Relaxed surfaces of Pd2GaSb (P21/c)

Miller indices refer to the conventional cell with roughly a = 7.2 Å, b = 6.6 Å, c = 6.2 Å, beta = 90.1°. A slab's termination, or an adsorbate's site, needn't be the most stable one. Unless it was free, the lattice is the bulk crystal's, which may come from another functional.

A (011) slab (12 Ga, 24 Pd and 12 Sb atoms), relaxed in r2SCAN:
48
Lattice="7.2004 0 0 -0.0194 8.9338 0 0 0 26.6227" pbc="T T F"
Sb 3.01 1.795 7.242
Ga 0.288 1.06 7.551
Sb 2.588 5.596 7.591
Pd 5.472 2.803 7.716
Pd 2.273 8.182 8.144
Pd 1.027 3.436 8.15
Ga 6.37 5.111 8.172
Pd 6.575 7.703 8.257
Pd 4.451 5.946 9.597
Sb 4.511 8.612 9.625
Pd 1.048 5.943 9.756
Pd 6.561 1.479 9.942
Pd 2.433 1.561 9.907
Sb 4.52 3.271 10.211
Ga 0.837 8.417 10.179
Ga 0.862 3.465 10.634
Ga 6.369 5.58 11.501
Sb 2.735 5.719 11.765
Pd 4.817 7.482 12.205
Sb 2.705 0.363 12.327
Ga 6.391 0.543 12.394
Pd 2.665 3.044 12.445
Pd 6.264 3.058 12.403
Pd 0.733 7.416 12.537
Pd 6.429 5.614 14.085
Pd 0.917 1.04 14.219
Pd 4.516 1.053 14.177
Ga 0.791 3.554 14.229
Sb 4.476 3.734 14.296
Pd 2.344 5.549 14.418
Sb 4.427 7.312 14.858
Ga 0.793 7.451 15.122
Ga 6.319 0.632 15.989
Sb 2.661 0.826 16.412
Ga 6.324 4.614 16.444
Pd 4.748 2.536 16.716
Pd 0.62 2.618 16.681
Pd 6.114 7.088 16.866
Sb 2.65 4.419 16.998
Pd 2.711 7.085 17.026
Pd 0.587 5.328 18.366
Pd 6.154 0.661 18.472
Pd 4.889 4.849 18.478
Ga 0.792 7.92 18.45
Pd 1.709 1.294 18.907
Sb 4.574 7.435 19.032
Ga 6.893 3.037 19.072
Sb 4.171 2.302 19.38

A (210) slab (16 Ga, 32 Pd and 16 Sb atoms), relaxed in r2SCAN:
64
Lattice="6.05 0 0 0.0231 14.9895 0 0 0 25.9683" pbc="T T F"
Sb 4.202 13.578 7.083
Sb 5.01 9.987 7.229
Ga 4.928 2.531 7.457
Ga 4.2 6.406 7.665
Pd 3.106 4.14 7.991
Pd 6.001 0.251 8.179
Pd 3.186 0.917 8.296
Pd 6.012 4.776 8.315
Pd 0.044 7.818 8.398
Pd 3.125 11.445 8.438
Pd 3.138 8.504 8.606
Pd 5.968 12.194 8.614
Ga 1.867 6.276 9.003
Sb 1.277 2.552 9.064
Ga 1.17 10.02 9.148
Sb 1.945 13.726 9.245
Sb 4.243 4.568 10.336
Ga 4.883 8.494 10.442
Sb 4.826 0.735 10.5
Ga 4.265 12.152 10.546
Pd 0.079 6.297 11.119
Pd 2.996 10.021 11.113
Pd 3.072 6.817 11.269
Pd 2.939 2.361 11.393
Pd 0.099 13.577 11.394
Pd 0.03 10.608 11.467
Pd 6.048 2.954 11.559
Pd 3.032 14.203 11.746
Ga 1.149 0.797 12.434
Sb 1.267 8.424 12.424
Ga 1.847 12.068 12.434
Sb 1.838 4.646 12.486
Ga 4.226 2.921 13.534
Sb 4.806 6.565 13.544
Sb 4.236 10.343 13.482
Ga 4.924 14.192 13.534
Pd 3.041 0.787 14.223
Pd 0.025 12.036 14.409
Pd 6.043 4.381 14.501
Pd 5.974 1.413 14.574
Pd 3.134 12.629 14.575
Pd 3.001 8.173 14.7
Pd 5.994 8.693 14.849
Pd 3.077 4.969 14.855
Ga 1.808 2.838 15.422
Ga 1.19 6.496 15.526
Sb 1.247 14.254 15.468
Sb 1.83 10.421 15.632
Sb 4.128 1.263 16.723
Ga 4.903 4.969 16.821
Sb 4.796 12.437 16.904
Ga 4.206 8.713 16.965
Pd 0.105 2.795 17.355
Pd 2.935 6.485 17.362
Pd 2.948 3.545 17.531
Pd 6.029 7.171 17.571
Pd 0.061 10.213 17.653
Pd 2.887 14.072 17.672
Pd 0.072 14.739 17.789
Pd 2.968 10.85 17.977
Ga 1.873 8.584 18.303
Ga 1.145 12.458 18.512
Sb 1.063 5.002 18.739
Sb 1.871 1.412 18.886

A (212) slab (20 Ga, 40 Pd and 20 Sb atoms), relaxed in r2SCAN:
80
Lattice="9.4195 0 0 -3.9006 13.9365 0 0 0 24.265" pbc="T T F"
Sb 5.339 11.081 7.227
Ga 2.426 3.997 7.454
Sb 0.848 1.01 7.576
Sb 7.145 2.124 7.579
Ga 3.38 8.044 7.706
Pd 0.005 3.644 7.848
Pd 5.836 7.372 7.832
Pd 2.782 10.602 7.752
Pd 4.113 13.385 7.934
Sb -1.229 5.977 8.038
Ga 0.703 8.918 7.983
Pd 3.403 0.236 8.103
Pd 4.547 2.852 8.054
Pd 1.443 6.376 8.069
Ga 1.557 12.742 8.141
Pd -1.814 9.935 8.185
Sb 5.18 5.141 9.068
Ga -1.508 12.173 9.188
Pd 5.915 0.873 9.627
Pd 0.536 10.689 9.795
Pd 7.468 3.897 9.939
Pd -0.623 7.897 9.901
Ga 3.415 1.817 9.996
Pd 2.632 4.399 9.957
Sb 6.179 8.737 10.011
Pd 5.529 11.392 10.022
Ga 0.539 2.797 10.1
Pd 1.345 0.342 10.249
Pd 3.824 7.188 10.176
Sb 3.178 9.936 10.207
Ga 1.333 6.45 10.563
Sb 4.293 13.682 10.558
Ga -1.444 5.922 11.397
Sb 1.241 12.789 11.378
Sb 6.231 2.524 11.82
Ga -0.555 9.567 11.827
Pd -1.397 12.131 11.776
Pd 5.517 5.188 11.876
Pd 1.829 8.512 11.961
Pd 0.549 4.421 12.072
Pd 8.871 1.78 12.193
Pd 3.69 11.625 12.304
Pd 3.902 1.013 12.389
Sb 3.189 3.677 12.445
Ga 6.073 10.571 12.438
Pd 6.916 8.007 12.489
Ga 1.444 0.279 12.868
Sb 4.278 7.348 12.887
Sb 1.226 6.455 13.707
Ga 4.186 13.687 13.702
Pd -1.345 5.859 14.016
Sb 2.34 10.202 14.058
Pd 1.695 12.949 14.089
Ga -0.539 3.404 14.165
Pd -0.01 8.745 14.243
Pd 6.788 1.802 14.308
Pd 1.952 2.304 14.326
Ga 6.005 4.384 14.269
Sb -0.66 11.401 14.254
Pd -3.277 12.24 14.364
Pd 4.983 9.448 14.47
Pd 3.505 5.328 14.638
Ga 7.027 7.965 15.077
Sb 4.239 1.06 15.197
Ga 3.962 7.396 16.124
Pd -2.087 10.202 16.08
Sb 1.229 0.224 16.227
Pd 4.873 3.349 16.211
Pd 6.016 5.965 16.162
Pd 4.076 13.761 16.196
Pd 1.406 6.752 16.331
Ga 4.816 11.22 16.282
Pd -0.005 2.557 16.417
Pd -0.317 12.765 16.433
Pd 2.737 9.536 16.513
Ga 2.138 12.094 16.559
Sb 2.274 4.077 16.686
Sb -0.848 5.191 16.689
Ga 6.994 2.204 16.811
Sb 0.18 9.056 17.038

A (21-2) slab (20 Ga, 40 Pd and 20 Sb atoms), relaxed in r2SCAN:
80
Lattice="9.3899 0 0 3.8832 13.9414 0 0 0 24.4287" pbc="T T F"
Sb 12.122 11.597 7.327
Sb 4.544 8.398 7.531
Ga 5.666 4.412 7.56
Sb 0.905 2.595 7.717
Pd 5.107 0.697 7.93
Ga 7.506 1.579 7.898
Pd 8.085 4.131 7.872
Pd 5.302 11.015 7.853
Pd 6.698 6.784 7.996
Ga 7.465 9.355 8.019
Sb 6.65 13.336 8.01
Pd 3.511 3.294 8.093
Ga 9.242 6.31 8.054
Pd 11.326 7.744 8.126
Pd 3.943 13.847 8.185
Pd 9.973 10.311 8.289
Sb 2.709 5.502 9.217
Ga 9.627 12.579 9.208
Pd 7.494 11.282 9.714
Pd 8.938 8.161 9.759
Pd 1.983 1.357 9.904
Sb 4.675 2.119 10.075
Pd 5.322 4.811 10.091
Ga 11.322 9.207 10.115
Pd 11.95 11.83 10.078
Pd 6.946 0.623 10.211
Ga 7.547 3.283 10.151
Pd 10.016 4.07 10.175
Pd 4.086 7.642 10.235
Sb 4.738 10.282 10.261
Sb 6.677 7.035 10.591
Ga 13.258 13.896 10.715
Ga 9.624 6.19 11.542
Sb 6.664 13.208 11.478
Sb 8.462 9.861 11.783
Pd 9.397 12.483 11.83
Pd 8.809 2.055 11.987
Ga 1.865 2.958 12.009
Pd 2.669 5.603 11.999
Pd 7.488 4.923 12.09
Pd 5.786 9.019 12.338
Pd 10.604 8.338 12.43
Ga 11.408 10.983 12.42
Pd 4.464 11.886 12.442
Pd 3.876 1.459 12.598
Sb 4.811 4.081 12.645
Ga 3.65 7.752 12.887
Sb 6.609 0.734 12.951
Ga 0.015 0.045 13.714
Sb 6.596 6.907 13.837
Sb 8.535 3.66 14.168
Pd 9.188 6.3 14.194
Pd 6.328 13.318 14.218
Ga 1.951 4.734 14.314
Pd 7.951 9.13 14.338
Pd 3.257 9.871 14.253
Ga 5.726 10.658 14.277
Pd 1.323 2.111 14.35
Sb 8.598 11.823 14.354
Pd 11.29 12.585 14.524
Pd 5.779 2.66 14.714
Pd 4.335 5.78 14.67
Ga 3.646 1.363 15.221
Sb 10.565 8.439 15.212
Pd 3.301 3.63 16.14
Pd 9.33 0.094 16.244
Pd 1.947 6.197 16.303
Pd 9.763 10.647 16.336
Sb 6.623 0.605 16.418
Ga 5.808 4.586 16.41
Pd 6.575 7.157 16.432
Ga 4.031 7.631 16.375
Ga 5.767 12.362 16.53
Pd 8.166 13.245 16.499
Pd 7.971 2.927 16.575
Pd 5.188 9.81 16.556
Sb 12.368 11.347 16.711
Sb 8.729 5.544 16.898
Ga 7.607 9.53 16.868
Sb 1.152 2.344 17.102

A (100) slab (8 Ga, 16 Pd and 8 Sb atoms), relaxed in r2SCAN:
32
Lattice="6.05 0 0 0 6.5734 0 0 0 26.7678" pbc="T T F"
Sb 1.896 3.699 7.143
Sb 4.921 6.161 7.143
Pd 2.968 1.295 7.628
Pd 5.993 1.992 7.628
Ga 1.123 0.309 8.961
Ga 4.148 2.977 8.961
Pd 0.047 4.559 9.046
Pd 3.072 5.301 9.046
Pd 3.008 1.258 10.577
Pd 6.033 2.029 10.577
Ga 1.871 3.699 10.599
Ga 4.896 6.161 10.599
Pd 0.061 4.634 12.284
Pd 3.086 5.226 12.284
Sb 1.199 0.558 12.447
Sb 4.224 2.729 12.447
Sb 1.803 3.845 14.321
Sb 4.828 6.015 14.321
Pd 2.941 1.347 14.484
Pd 5.966 1.94 14.484
Ga 1.131 0.412 16.169
Ga 4.156 2.875 16.169
Pd 6.044 4.544 16.191
Pd 3.019 5.316 16.191
Pd 2.955 1.273 17.721
Pd 5.98 2.014 17.721
Ga 1.878 3.596 17.807
Ga 4.904 6.264 17.807
Pd 0.034 4.582 19.14
Pd 3.059 5.278 19.14
Sb 1.105 0.413 19.625
Sb 4.13 2.874 19.625

A (110) slab (12 Ga, 24 Pd and 12 Sb atoms), relaxed in r2SCAN:
48
Lattice="6.05 0 0 0.0231 9.7496 0 0 0 28.3806" pbc="T T F"
Sb 4.942 1.489 7.13
Pd 0.073 8.932 7.66
Pd 3.122 9.547 8.024
Sb 4.137 5.217 8.141
Ga 1.911 7.344 8.066
Pd 3.088 2.695 8.677
Ga 1.152 1.062 8.945
Pd 5.9 3.237 9.068
Pd 6.054 6.412 9.581
Ga 4.818 8.716 9.678
Pd 3.111 6.858 10.223
Sb 1.845 4.445 10.27
Pd 2.963 0.315 10.818
Ga 4.228 2.539 10.893
Pd 6.038 0.772 11.286
Sb 1.18 8.128 11.482
Sb 4.886 5.927 12.045
Pd 0.055 3.559 12.237
Ga 1.858 1.83 12.647
Pd 3.02 4.099 12.736
Sb 4.253 9.64 13.143
Pd 2.991 7.176 13.47
Ga 1.18 5.328 13.93
Pd 6.012 7.594 13.91
Pd 0.038 1.27 14.471
Ga 4.87 3.535 14.45
Pd 3.059 1.688 14.91
Sb 1.82 8.974 15.237
Pd 3.03 4.765 15.644
Ga 4.192 7.034 15.733
Pd 5.995 5.304 16.144
Sb 1.164 2.937 16.336
Sb 4.87 0.736 16.898
Pd 6.062 8.092 17.094
Ga 1.822 6.325 17.488
Pd 3.087 8.549 17.563
Sb 4.205 4.419 18.111
Pd 2.939 2.006 18.157
Ga 1.232 0.148 18.703
Pd 6.046 2.452 18.799
Pd 0.15 5.626 19.313
Ga 4.898 7.802 19.435
Pd 2.962 6.169 19.703
Sb 1.913 3.647 20.239
Ga 4.139 1.519 20.314
Pd 2.951 9.067 20.357
Pd 6 9.682 20.721
Sb 1.108 7.375 21.251

A (010) slab (8 Ga, 16 Pd and 8 Sb atoms), relaxed in r2SCAN:
32
Lattice="6.05 0 0 0.0231 7.2004 0 0 0 26.5877" pbc="T T F"
Sb 2.064 2.784 7.058
Ga 1.198 6.33 7.59
Pd 0.127 1.256 8.199
Pd 0.1 4.237 8.21
Pd 2.933 0.57 8.584
Pd 2.99 4.95 8.637
Sb 4.259 2.724 9.178
Ga 4.956 6.408 9.367
Ga 1.248 0.892 10.411
Sb 1.215 4.517 10.621
Pd 3.055 6.451 11.236
Pd 2.985 2.514 11.49
Pd 5.971 2.418 11.943
Pd 6.04 6.547 11.936
Sb 4.359 4.556 12.679
Ga 4.182 0.81 12.961
Ga 1.891 6.39 13.627
Sb 1.714 2.645 13.909
Pd 0.102 4.782 14.645
Pd 0.033 0.654 14.652
Pd 3.088 4.686 15.098
Pd 3.018 0.749 15.351
Sb 4.858 2.683 15.967
Ga 4.825 6.308 16.177
Ga 1.117 0.793 17.221
Sb 1.814 4.476 17.41
Pd 3.083 2.25 17.951
Pd 3.14 6.63 18.003
Pd 5.973 2.964 18.378
Pd 5.946 5.944 18.389
Ga 4.875 0.871 18.997
Sb 4.009 4.417 19.529

A (21-1) slab (16 Ga, 32 Pd and 16 Sb atoms), relaxed in r2SCAN:
64
Lattice="8.9338 0 0 0.7552 11.4372 0 0 0 25.413" pbc="T T F"
Pd 3.286 3.942 7.557
Pd 1.469 1.492 7.869
Sb 8.176 5.45 8.012
Sb 0.965 8.849 8.163
Ga 4.111 11.305 8.266
Ga 8.294 0.355 8.493
Ga 5.382 3.088 8.538
Sb 4.404 6.119 8.459
Pd 3.631 8.699 8.487
Pd 7.829 2.83 8.584
Pd 5.817 0.546 8.691
Sb 6.335 9.274 8.736
Pd 1.762 6.307 8.813
Ga 1.325 3.735 8.991
Pd 3.409 2.051 9.719
Pd 2.082 10.795 9.814
Pd 8.162 7.432 9.876
Pd 6.368 5.047 10.101
Ga 8.231 3.393 10.949
Sb 4 9 11.033
Pd 7.867 0.752 11.128
Sb 5.199 0.789 11.225
Pd 3.753 6.347 11.197
Ga 4.407 3.927 11.297
Ga 1.228 6.521 11.262
Sb 9.271 9.436 11.314
Pd 1.887 4.029 11.484
Pd 6.615 9.589 11.515
Sb 1.565 1.361 11.573
Ga 6.306 7.029 11.677
Pd 8.199 5.435 12.42
Pd 6.337 2.888 12.591
Pd 4.076 10.947 12.822
Pd 2.214 8.399 12.993
Ga 4.107 6.805 13.736
Sb 8.093 1.036 13.84
Pd 3.798 4.245 13.898
Pd 8.525 9.805 13.929
Sb 1.142 4.399 14.099
Ga 6.006 9.907 14.116
Sb 4.459 1.608 14.188
Ga 9.185 7.314 14.151
Pd 6.66 7.488 14.216
Pd 1.791 1.645 14.285
Sb 6.412 4.835 14.38
Ga 2.182 10.441 14.464
Pd 4.044 8.787 15.312
Pd 2.251 6.402 15.537
Pd 8.331 3.04 15.599
Pd 6.249 0.347 15.694
Ga 9.088 10.099 16.422
Pd 8.651 7.528 16.6
Pd 3.841 1.851 16.722
Sb 4.078 4.561 16.677
Pd 2.584 11.004 16.829
Ga 1.364 2.043 16.92
Pd 6.782 5.136 16.926
Ga 5.031 10.746 16.875
Sb 6.009 7.715 16.954
Ga 6.302 2.529 17.147
Sb 0.514 4.985 17.25
Sb 2.237 8.385 17.401
Pd 8.188 0.906 17.544
Pd 7.127 9.892 17.856

A (111) slab (12 Ga, 24 Pd and 12 Sb atoms), relaxed in r2SCAN:
48
Lattice="8.9338 0 0 4.1127 8.4743 0 0 0 26.0822" pbc="T T F"
Pd 9.967 8.419 7.523
Ga 7.768 1.583 7.84
Ga 3.705 0.82 8.198
Pd 1.189 0.838 8.417
Sb 4.433 6.808 8.471
Pd 7.061 6.959 8.767
Sb 7.398 4.278 8.982
Pd 5.586 2.261 9.109
Sb 9.735 6.475 9.264
Sb 3.646 4.019 9.577
Pd 11.612 8.439 9.807
Pd 9.966 3.799 9.932
Pd 3.004 1.479 10.551
Ga 9.412 1.365 10.714
Pd 5.562 5.647 10.838
Ga 5.599 1.03 11.243
Ga 7.513 7.456 11.165
Pd 7.463 2.905 11.325
Ga 3.667 7.069 11.686
Pd 10.032 7.094 11.94
Pd 3.059 4.627 12.305
Sb 9.331 4.54 12.475
Pd 5.637 8.368 12.687
Sb 5.678 4.15 12.971
Sb 3.271 1.977 13.111
Pd 7.425 6.233 13.396
Sb 8.552 1.586 13.607
Pd 5.891 1.5 13.777
Pd 11.964 7.507 14.143
Ga 9.396 7.532 14.397
Pd 10.42 3.222 14.757
Ga 3.35 5.097 14.839
Ga 5.549 7.146 14.917
Pd 3.388 0.48 15.244
Ga 8.471 4.762 15.368
Pd 5.946 4.648 15.532
Pd 7.917 2.328 16.15
Pd 10.383 6.163 16.275
Sb 5.304 2.108 16.505
Sb 12.261 8.126 16.818
Pd 3.363 3.865 16.973
Sb 1.551 1.849 17.101
Pd 6.001 7.642 17.315
Sb 8.629 7.793 17.611
Pd 7.761 5.289 17.665
Ga 5.245 5.307 17.884
Ga 10.115 4.544 18.242
Pd 3.095 6.182 18.559

A (101) slab (12 Ga, 24 Pd and 12 Sb atoms), relaxed in r2SCAN:
48
Lattice="6.5734 0 0 0 9.4195 0 0 0 27.5441" pbc="T T F"
Sb 0.72 9.041 7.19
Ga 2.678 4.429 7.278
Pd 1.215 6.449 7.581
Pd 2.001 1.991 7.799
Sb 4.064 0.665 8.651
Pd 4.447 3.307 8.744
Ga 5.973 5.249 8.683
Pd 5.454 7.781 8.668
Ga 0.245 2.504 9.414
Sb 2.852 7.208 9.386
Pd 1.935 4.45 9.665
Pd 1.345 0.046 9.865
Pd 4.612 5.831 10.84
Pd 5.265 1.358 11.026
Ga 3.686 3.36 11.124
Sb 6.053 8.182 11.239
Ga 2.921 0.549 11.751
Pd 1.249 2.516 11.843
Sb 0.554 5.182 11.783
Pd 2.002 7.534 12.119
Pd 5.245 3.874 13.111
Ga 6.151 1.425 13.422
Pd 4.554 8.856 13.373
Sb 3.858 6.234 13.507
Sb 2.715 3.186 14.037
Ga 0.422 7.995 14.122
Pd 2.02 0.564 14.171
Pd 1.328 5.546 14.433
Pd 4.571 1.886 15.425
Pd 5.324 6.904 15.701
Sb 6.02 4.237 15.761
Ga 3.652 8.87 15.793
Sb 0.52 1.237 16.305
Ga 2.887 6.06 16.42
Pd 1.309 8.062 16.519
Pd 1.961 3.589 16.704
Pd 5.228 9.373 17.679
Pd 4.639 4.969 17.879
Ga 6.328 6.916 18.13
Sb 3.721 2.212 18.158
Pd 2.127 6.113 18.8
Pd 1.119 1.638 18.876
Ga 0.6 4.171 18.862
Sb 2.51 8.755 18.893
Pd 4.573 7.429 19.745
Pd 5.359 2.971 19.963
Ga 3.896 4.991 20.266
Sb 5.854 0.379 20.354

A (221) slab (20 Ga, 40 Pd and 20 Sb atoms), relaxed in r2SCAN:
80
Lattice="9.7497 0 0 4.4033 13.0473 0 0 0 26.0388" pbc="T T F"
Sb 2.858 7.29 7.228
Pd 1.499 1.683 7.615
Pd 4.496 5.278 7.581
Ga 3.426 3.086 7.848
Sb 8.932 6.065 7.93
Pd 1.683 4.945 7.953
Pd 5.209 8.091 8.171
Ga 6.37 12.427 8.454
Sb 9.64 3.207 8.996
Ga 6.912 9.667 9.033
Sb 12.574 12.742 9.186
Pd 3.654 1.081 9.4
Pd 7.258 4.414 9.411
Pd 10.934 7.328 9.418
Pd 4.665 10.797 9.448
Sb 6.132 2.023 9.592
Ga 5.454 6.169 9.642
Ga 3.336 8.63 9.757
Pd 7.737 7.373 9.928
Sb 8.956 11.605 9.906
Pd 4.246 3.994 10.115
Pd 11.447 10.529 10.143
Pd 0.711 0.784 10.176
Ga 1.866 5.042 10.445
Ga 2.564 2.253 11.302
Sb 9.723 8.723 11.27
Pd 6.552 0.033 11.496
Pd 3.593 6.645 11.467
Pd 7.254 9.967 11.521
Pd 10.068 3.364 11.726
Ga 5.318 11.81 11.667
Sb 8.172 5.334 11.795
Ga 8.757 1.168 12.021
Pd 7.659 12.821 12.026
Sb 5.964 7.741 12.109
Pd 4.047 9.661 12.062
Pd 6.954 2.993 12.186
Pd 10.579 6.366 12.365
Ga 11.573 10.776 12.631
Sb 4.555 4.352 12.689
Sb 5.18 1.264 13.35
Ga 12.315 7.887 13.408
Pd 13.31 12.297 13.674
Pd 2.782 2.623 13.853
Sb 8.175 10.922 13.93
Ga 10.728 4.448 14.018
Pd 6.479 5.842 14.013
Pd 10.091 9.002 13.977
Sb 1.563 0.281 14.244
Pd 9.417 2.252 14.312
Ga 8.821 6.853 14.371
Pd 3.184 5.582 14.543
Pd 6.885 8.696 14.518
Pd 10.545 12.018 14.572
Ga 7.172 3.363 14.737
Sb 4.416 9.939 14.769
Ga 7.869 0.574 15.594
Pd 5.49 1.622 15.923
Pd 9.024 4.831 15.863
Pd 12.441 8.134 15.896
Sb 5.182 7.058 16.133
Pd 6.402 11.29 16.111
Ga 10.803 10.032 16.281
Sb 3.604 3.593 16.447
Ga 8.684 12.494 16.397
Pd 2.477 1.202 16.627
Pd 6.082 4.535 16.638
Pd 9.474 7.866 16.591
Pd 12.954 11.334 16.621
Sb 11.314 5.921 16.853
Sb 9.845 2.409 17.043
Ga 7.227 8.996 17.006
Ga 7.769 6.236 17.584
Pd 8.929 10.572 17.868
Pd 8.052 0.671 18.086
Sb 5.207 12.598 18.109
Ga 6.309 2.53 18.191
Pd 8.237 3.933 18.424
Pd 5.239 0.338 18.458
Sb 11.281 11.373 18.81

A (312) slab (24 Ga, 48 Pd and 24 Sb atoms), relaxed in r2SCAN:
96
Lattice="11.4864 0 0 4.3249 13.8108 0 0 0 24.7998" pbc="T T F"
Sb 3.457 0.25 7.174
Ga 5.833 2.068 7.27
Pd 3.394 2.829 7.542
Sb 3.013 5.395 7.638
Pd 5.07 8.908 7.779
Ga 6.486 6.828 7.939
Pd 5.681 4.448 7.981
Sb 11.527 6.188 7.982
Ga 8.186 4.587 8.076
Pd 9.048 7.083 8.15
Pd 8.145 11.707 8.163
Pd 10.424 13.541 8.221
Sb 12.361 11.537 8.352
Ga 9.146 9.524 8.478
Pd 9.711 2.647 8.61
Pd 11.553 8.758 8.707
Sb 14.217 8.887 8.943
Ga 6.019 10.794 8.965
Pd 15.036 11.456 9.15
Sb 10.849 0.278 9.29
Pd 12.651 4.073 9.28
Pd 4.426 6.758 9.512
Sb 7.747 1.203 9.644
Ga 2.469 1.845 9.562
Pd 5.106 2.08 9.841
Pd 6.159 13.183 9.798
Pd 6.911 8.465 9.863
Ga 8.713 13.282 10.011
Pd 10.367 11.18 10.103
Ga 5.137 4.502 10.412
Pd 7.678 3.756 10.529
Sb 8.582 6.406 10.6
Ga 2.399 5.696 10.704
Sb 10.493 3.817 10.788
Pd 11.354 6.403 10.845
Pd 13.144 12.811 10.867
Pd 0.626 1.688 11.283
Sb 11.421 9.018 11.371
Ga 4.998 8.272 11.51
Ga 14.596 10.67 11.451
Pd 5.684 10.862 11.513
Pd 3.043 3.329 11.596
Pd 13.958 8.095 11.577
Sb 8.303 9.992 11.553
Pd 6.337 6.092 11.973
Sb 4.761 1.329 12.346
Ga 5.699 13.293 12.328
Pd 7.62 1.279 12.43
Pd 8.192 12.532 12.37
Ga 10.113 0.518 12.472
Sb 11.05 12.482 12.454
Pd 9.474 7.719 12.827
Sb 7.509 3.818 13.247
Pd 1.854 5.716 13.223
Pd 12.768 10.482 13.204
Pd 10.127 2.949 13.286
Ga 1.216 3.14 13.349
Ga 10.814 5.539 13.29
Sb 4.391 4.793 13.429
Pd 15.185 12.122 13.517
Pd 2.668 1 13.933
Pd 4.458 7.408 13.955
Sb 5.319 9.994 14.012
Ga 13.413 8.115 14.095
Sb 7.229 7.405 14.2
Pd 8.133 10.055 14.271
Ga 10.674 9.309 14.388
Pd 5.444 2.631 14.696
Ga 7.099 0.529 14.789
Pd 8.9 5.346 14.937
Pd 9.653 0.628 15.002
Pd 10.706 11.731 14.959
Ga 13.342 11.965 15.238
Sb 8.064 12.608 15.156
Pd 11.386 7.053 15.288
Pd 3.16 9.737 15.52
Sb 4.962 13.532 15.51
Pd 0.775 2.355 15.65
Ga 9.793 3.017 15.835
Sb 1.594 4.924 15.857
Pd 4.258 5.053 16.093
Pd 6.101 11.164 16.19
Ga 6.665 4.287 16.321
Sb 3.45 2.274 16.448
Pd 5.388 0.27 16.579
Pd 7.667 2.103 16.636
Pd 6.763 6.728 16.65
Ga 7.626 9.224 16.724
Sb 4.285 7.622 16.818
Pd 10.13 9.362 16.819
Ga 9.325 6.983 16.861
Pd 10.742 4.903 17.021
Sb 12.798 8.416 17.162
Pd 12.417 10.981 17.257
Ga 9.978 11.743 17.53
Sb 12.355 13.561 17.626
